Relaxed structures: P21/m MoTe2(001) on Fm-3m Th(111)

2 cells of MoTe2(001) on 4 of Th(111), with [1-10] along [10-1]; the film is strained by +1.5% and −2.9% in the plane and +1.3% along its normal. The learned potential PET-MAD placed the film on the substrate, for up to three pairs of terminations. DFT then relaxed up to 6 Å on each side of the interface, with the rest of the substrate held and the rest of the film rigid, and the same atoms of each slab alone.

The interface (8 Mo, 16 Te and 16 Th atoms), relaxed in r2SCAN+rVV10:
40
Lattice="7.102 0 0 -3.551 6.1505 0 0 0 35.84" pbc="T T F"
Th 0 0.036 6.97
Th 3.551 0.036 6.97
Th -1.775 3.111 6.97
Th 1.776 3.111 6.97
Th 1.775 1.033 9.721
Th 5.326 1.033 9.721
Th 0 4.108 9.721
Th 3.551 4.108 9.721
Th 0.055 2.075 12.61
Th 3.631 2.098 12.617
Th -1.694 5.219 12.62
Th 1.846 5.183 12.624
Th 1.758 1.195 15.607
Th -0.007 4.158 15.572
Th 3.542 4.183 15.568
Th 5.309 1.146 15.684
Te -1.798 5.261 17.937
Te 1.737 5.132 18.081
Te 3.55 2.169 18.415
Te -0.079 2.138 18.453
Mo -0.2 4.554 19.944
Mo 3.683 4.577 19.927
Mo 1.811 0.724 20.046
Mo 5.185 0.671 20.093
Te 1.753 3.189 21.411
Te 5.262 3.092 21.568
Te -0.023 0.118 21.974
Te 3.471 0.051 22.063
Te -0.052 3.075 25.113
Te 3.499 3.075 25.113
Te -1.828 6.126 25.692
Te 1.723 6.126 25.692
Mo -1.824 3.696 27.069
Mo 1.727 3.696 27.069
Mo -0.055 1.472 27.276
Mo 3.496 1.472 27.276
Te -0.051 5.187 28.684
Te 3.5 5.187 28.684
Te 1.719 2.089 29.233
Te 5.269 2.089 29.233

The strained slab of P21/m MoTe2(001) alone (8 Mo and 16 Te atoms), relaxed in r2SCAN+rVV10:
24
Lattice="7.102 0 0 -3.551 6.1505 0 0 0 25.6" pbc="T T F"
Te -1.694 4.616 7.121
Te 1.856 4.619 7.117
Te 0.082 1.584 7.703
Te 3.631 1.587 7.697
Mo 0.084 4.021 9.068
Mo 3.629 4.023 9.066
Mo 1.863 0.079 9.285
Mo 5.404 0.08 9.284
Te 1.859 2.516 10.644
Te 5.408 2.519 10.64
Te 0.082 5.632 11.24
Te 3.633 5.637 11.234
Te 0.083 2.8 14.254
Te 3.634 2.8 14.254
Te -1.693 5.851 14.832
Te 1.858 5.851 14.832
Mo -1.689 3.421 16.209
Mo 1.862 3.421 16.209
Mo 0.08 1.196 16.416
Mo 3.631 1.196 16.416
Te 0.084 4.912 17.824
Te 3.635 4.912 17.824
Te 1.853 1.814 18.373
Te 5.404 1.814 18.373

The interface (8 Mo, 16 Te and 16 Th atoms), relaxed in r2SCAN+rVV10:
40
Lattice="7.102 0 0 -3.551 6.1505 0 0 0 35.84" pbc="T T F"
Th 0 0.036 6.963
Th 3.551 0.036 6.963
Th -1.775 3.111 6.963
Th 1.776 3.111 6.963
Th 1.775 1.033 9.714
Th 5.326 1.033 9.714
Th 0 4.108 9.714
Th 3.551 4.108 9.714
Th 3.541 2.065 12.509
Th 1.757 5.142 12.536
Th -0.028 2.065 12.585
Th -1.813 5.144 12.588
Th 3.562 0.082 15.461
Th 1.816 3.117 15.464
Th 7.034 0.002 15.645
Th 5.221 3.052 15.565
Te -0.029 4.147 17.874
Te 1.851 1.136 18.028
Te 5.336 1.053 18.393
Te 3.528 4.198 18.397
Mo 1.372 3.102 19.894
Mo -0.244 5.884 19.889
Mo -1.404 3.341 20.013
Mo 0.401 0.302 20.062
Te 3.544 2.107 21.364
Te 1.846 5.236 21.52
Te 0.017 2.15 21.994
Te -1.744 5.175 21.983
Te 4.571 0.664 25.069
Te 2.796 3.74 25.069
Te 1.048 0.675 25.647
Te -0.728 3.75 25.647
Mo 3.153 1.891 27.025
Mo 1.378 4.966 27.025
Mo 5.97 1.459 27.233
Mo 4.194 4.534 27.233
Te 0.97 2.674 28.634
Te -0.806 5.749 28.634
Te 4.544 2.688 29.191
Te 2.768 5.763 29.191

The strained slab of P21/m MoTe2(001) alone (8 Mo and 16 Te atoms), relaxed in r2SCAN+rVV10:
24
Lattice="7.102 0 0 -3.551 6.1505 0 0 0 25.6" pbc="T T F"
Te 1.779 1.279 7.114
Te 0.001 4.352 7.109
Te 5.297 1.258 7.693
Te 3.522 4.336 7.696
Mo 3.187 0.035 9.057
Mo 1.409 3.118 9.058
Mo 0.383 0.479 9.281
Mo -1.391 3.548 9.279
Te 3.597 2.329 10.63
Te 1.823 5.407 10.634
Te 0.024 2.317 11.232
Te -1.754 5.391 11.228
Te 4.706 0.926 14.255
Te 2.931 4.001 14.255
Te 1.182 0.936 14.834
Te -0.593 4.011 14.834
Mo 3.288 2.153 16.211
Mo 1.512 5.228 16.211
Mo 6.104 1.72 16.419
Mo 4.329 4.795 16.419
Te 1.105 2.935 17.82
Te -0.671 6.011 17.82
Te 4.679 2.95 18.378
Te 2.903 6.025 18.378
